Relaxed surfaces of Zn4PbSn3O12 (R3)

Miller indices refer to the conventional cell with roughly a = 5.3 Å, c = 28.1 Å. A slab's termination, or an adsorbate's site, needn't be the most stable one. Unless it was free, the lattice is the bulk crystal's, which may come from another functional.

A (1 0 -1 10) slab (60 O, 5 Pb, 15 Sn and 20 Zn atoms), relaxed in r2SCAN+rVV10 with the first 38 atoms held:
100
Lattice="5.2976 0 0 0 17.9405 0 0 0 26.3358" pbc="T T F"
Pb 0 2.34 11.235
O 1.606 13.046 11.246
O 4.209 4.166 11.252
Sn 2.649 11.291 11.265
Zn 0 5.804 11.437
Zn 2.649 14.75 11.476
O 3.489 9.404 11.722
O 0.847 0.368 11.77
O 1.837 5.271 11.93
O 4.532 14.287 12.008
Sn 0 8.777 12.439
O 1.043 10.536 12.416
O 3.661 1.534 12.485
Sn 2.649 17.707 12.504
Zn 2.649 3.235 12.7
Zn 0 12.224 12.67
O 4.549 6.879 12.916
O 1.808 15.826 12.952
O 3.415 11.776 13.176
O 0.79 2.785 13.252
Pb 2.649 6.251 13.633
O 4.255 16.957 13.645
O 1.56 8.077 13.65
Sn 0 15.202 13.664
Zn 2.649 9.715 13.835
Zn 0 0.721 13.874
O 0.84 13.315 14.121
O 3.496 4.279 14.168
O 4.486 9.182 14.328
O 1.883 0.258 14.406
Sn 2.649 12.688 14.838
O 3.692 14.446 14.814
Sn 0 3.678 14.903
O 1.012 5.445 14.884
Zn 0 7.146 15.098
Zn 2.649 16.135 15.068
O 1.9 10.79 15.315
O 4.457 1.797 15.35
O 0.294 2.756 7.005
O 4.781 6.291 7.165
O 3.31 11.408 7.235
Zn 4.947 4.464 7.552
O 4.646 17.137 7.596
Sn 0.056 1.007 7.736
Sn 2.79 9.691 7.924
O 1.927 7.989 8.131
O 1.911 0.575 8.301
Zn 2.62 12.852 8.258
O 3.337 3.858 8.456
O 0.727 12.784 8.473
O 4.617 9.215 8.556
Pb 2.729 16.418 8.591
Sn 0.08 7.267 8.75
Zn 2.78 2.108 8.986
Zn 0.075 10.986 8.992
O 3.485 14.277 9.212
O 0.848 5.473 9.406
O 4.527 1.193 9.589
O 1.913 10.395 9.615
Sn 2.656 4.876 10.019
O 3.726 6.655 10.016
O 0.926 15.594 9.966
Sn 5.294 13.799 10.056
O 1.89 2.934 10.537
Zn 2.608 8.127 10.503
O 4.407 11.903 10.482
Zn 5.223 17.138 10.539
O 0.728 7.897 10.758
O 3.343 16.751 10.797
O 3.451 6.764 15.616
O 0.757 15.714 15.606
Pb 0.009 10.243 16.035
Sn 2.669 1.206 16.068
O 1.579 2.947 16.064
O 4.207 12.01 16.06
Zn 2.597 4.578 16.226
Zn 0.009 13.66 16.223
O 3.52 17.218 16.436
O 0.826 8.111 16.586
O 4.459 4.36 16.689
O 1.824 13.098 16.715
Sn 2.651 7.51 17.246
O 1.08 0.429 17.38
Sn 5.267 16.573 17.369
O 3.445 9.312 17.551
O 4.581 14.666 17.707
O 1.86 5.746 17.814
Zn 2.456 11.12 17.874
O 3.372 1.548 17.979
Zn 5.256 1.948 18.066
O 0.666 10.344 18.086
Sn 0.006 5.124 18.29
Zn 5.161 8.656 18.404
Pb 2.659 14.169 18.401
O 1.695 16.004 18.508
Zn 2.721 17.705 18.467
O 4.35 6.897 18.563
O 4.401 17.191 19.087
O 0.279 3.467 19.196
O 2.944 12.364 19.236

A (11-20) slab (48 O, 4 Pb, 12 Sn and 16 Zn atoms), relaxed in r2SCAN+rVV10 with the first 30 atoms held:
80
Lattice="9.1758 0 0 3.0586 9.3801 0 0 0 24.4983" pbc="T T F"
O 9.015 1.022 10.199
O 3.175 5.669 10.182
Pb 4.588 0.081 10.948
Zn 1.529 1.72 10.948
Sn 7.646 2.42 10.948
Zn 4.588 4.026 10.948
Sn 10.705 4.735 10.948
Zn 7.646 6.365 10.948
Sn 4.588 7.034 10.948
Zn 10.705 8.681 10.948
O 9.293 3.36 11.714
O 6.213 7.975 11.738
O 2.899 3.36 11.788
O 9.048 7.975 11.795
O 6.16 3.36 11.991
O 3.091 7.975 11.96
O 7.61 1.022 12.508
O 4.631 5.669 12.554
O 1.726 1.022 12.785
O 4.428 1.022 12.848
O 7.763 5.669 12.831
O 10.545 5.669 12.756
Pb 9.176 0.081 13.597
Zn 6.117 1.72 13.597
Sn 3.059 2.42 13.597
Zn 9.176 4.026 13.597
Sn 6.117 4.735 13.597
Zn 3.059 6.365 13.597
Sn 9.176 7.034 13.597
Zn 6.117 8.681 13.597
O 7.808 1.001 7.134
O 4.793 5.584 7.248
O 1.872 0.916 7.489
O 10.564 5.665 7.54
O 4.489 1.026 7.557
O 7.883 5.538 7.594
Zn 3.181 5.872 8.146
Zn 6.264 1.266 8.152
Zn 6.171 8.835 8.246
Pb 0.044 0.113 8.28
Zn 9.21 4.116 8.277
Sn 3.169 2.272 8.37
Sn 6.155 4.799 8.375
Sn 9.25 6.897 8.383
O 7.493 3.337 9.074
O 4.675 3.421 9.066
O 4.491 7.984 9.064
O 10.711 8.095 9.054
O 1.614 3.345 9.228
O 7.696 7.967 9.165
O 3.012 0.996 9.95
O 9.206 5.658 10.013
O 6.293 1.033 10.14
O 5.975 5.683 10.182
O 4.705 3.343 14.354
O 7.506 3.374 14.368
O 4.475 7.987 14.374
O 10.815 7.962 14.379
O 1.553 3.34 14.533
O 7.685 7.983 14.543
O 3.052 1.02 15.294
O 9.244 5.699 15.305
O 6.341 1.053 15.433
O 5.947 5.63 15.466
O 3.162 5.71 15.476
O 9.029 0.998 15.631
Sn 1.602 4.619 16.14
Sn 7.668 2.503 16.19
Zn 7.656 6.505 16.215
Sn 4.608 7.098 16.183
Pb 7.736 9.371 16.248
Zn 1.546 1.848 16.32
Zn 4.679 3.62 16.371
Zn 10.852 8.332 16.376
O 9.37 3.331 16.94
O 2.883 3.352 16.999
O 6.325 7.809 16.988
O 9.088 8.029 17.063
O 6.249 3.207 17.302
O 3.244 7.892 17.298

A (11-20) slab (72 O, 6 Pb, 18 Sn and 24 Zn atoms), relaxed in r2SCAN+rVV10 with the first 44 atoms held:
120
Lattice="9.1758 0 0 3.0586 9.3801 0 0 0 29.796" pbc="T T F"
O 6.16 3.36 11.991
O 3.091 7.975 11.96
O 7.61 1.022 12.508
O 4.631 5.669 12.554
O 1.726 1.022 12.785
O 4.428 1.022 12.848
O 7.763 5.669 12.831
O 10.545 5.669 12.756
Pb 9.176 0.081 13.597
Zn 6.117 1.72 13.597
Sn 3.059 2.42 13.597
Zn 9.176 4.026 13.597
Sn 6.117 4.735 13.597
Zn 3.059 6.365 13.597
Sn 9.176 7.034 13.597
Zn 6.117 8.681 13.597
O 4.705 3.36 14.363
O 7.487 3.36 14.437
O 4.46 7.975 14.443
O 10.801 7.975 14.387
O 1.572 3.36 14.639
O 7.679 7.975 14.609
O 3.022 1.022 15.156
O 9.219 5.669 15.203
O 6.314 1.022 15.434
O 5.957 5.669 15.405
O 9.015 1.022 15.497
O 3.175 5.669 15.48
Pb 4.588 0.081 16.245
Zn 1.529 1.72 16.245
Sn 7.646 2.42 16.245
Zn 4.588 4.026 16.245
Sn 10.705 4.735 16.245
Zn 7.646 6.365 16.245
Sn 4.588 7.034 16.245
Zn 10.705 8.681 16.245
O 9.293 3.36 17.012
O 6.213 7.975 17.035
O 2.899 3.36 17.085
O 9.048 7.975 17.092
O 6.16 3.36 17.288
O 3.091 7.975 17.258
O 7.61 1.022 17.805
O 4.631 5.669 17.852
O 7.766 0.981 7.099
O 4.741 5.546 7.235
O 1.845 0.964 7.507
O 10.507 5.66 7.538
O 4.446 1.055 7.555
O 7.841 5.576 7.61
Zn 6.228 1.247 8.116
Zn 3.128 5.831 8.118
Zn 6.167 8.88 8.246
Pb 9.198 0.137 8.251
Zn 9.194 4.144 8.276
Sn 3.154 2.292 8.426
Sn 6.124 4.812 8.373
Sn 9.224 6.902 8.425
O 7.48 3.345 9.036
O 4.486 8.015 9.024
O 10.717 8.092 9.044
O 4.67 3.433 9.111
O 1.599 3.373 9.239
O 7.69 8.011 9.163
O 2.999 1.01 9.996
O 9.184 5.661 10.049
O 6.286 1.032 10.107
O 8.989 1.028 10.193
O 3.146 5.694 10.163
O 5.954 5.708 10.171
Sn 7.614 2.427 10.887
Sn 4.55 7.072 10.873
Zn 10.724 8.718 10.924
Pb 4.611 0.067 10.959
Zn 1.457 1.714 10.985
Zn 4.581 4.061 10.99
Sn 1.542 4.721 10.962
Zn 7.601 6.382 11.015
O 9.29 3.339 11.688
O 6.207 7.972 11.71
O 2.888 3.362 11.789
O 9.052 7.972 11.78
O 1.716 1.013 18.125
O 10.515 5.677 18.056
O 4.406 1.002 18.168
O 7.749 5.677 18.161
Zn 9.121 4.065 18.822
Zn 3.045 6.426 18.837
Zn 6.107 1.727 18.902
Sn 3.062 2.411 18.896
Sn 6.077 4.746 18.943
Sn 9.177 7.057 18.895
Zn 6.106 8.702 18.855
Pb 9.135 0.134 19.002
O 4.699 3.337 19.669
O 7.49 3.387 19.678
O 4.466 8.026 19.683
O 10.796 7.991 19.708
O 1.523 3.355 19.794
O 7.669 8.004 19.836
O 3.046 1.076 20.624
O 9.228 5.754 20.607
O 6.348 1.061 20.735
O 3.151 5.733 20.707
O 5.928 5.634 20.8
O 9.033 1.028 21.001
Sn 1.587 4.653 21.38
Pb 4.656 0.014 21.536
Sn 7.656 2.533 21.507
Zn 7.634 6.537 21.525
Sn 4.578 7.108 21.476
Zn 1.545 1.91 21.647
Zn 4.659 3.623 21.695
Zn 10.797 8.283 21.727
O 9.352 3.391 22.23
O 2.857 3.412 22.297
O 6.284 7.845 22.276
O 9.031 8.046 22.396
O 6.222 3.197 22.624
O 3.194 7.835 22.616
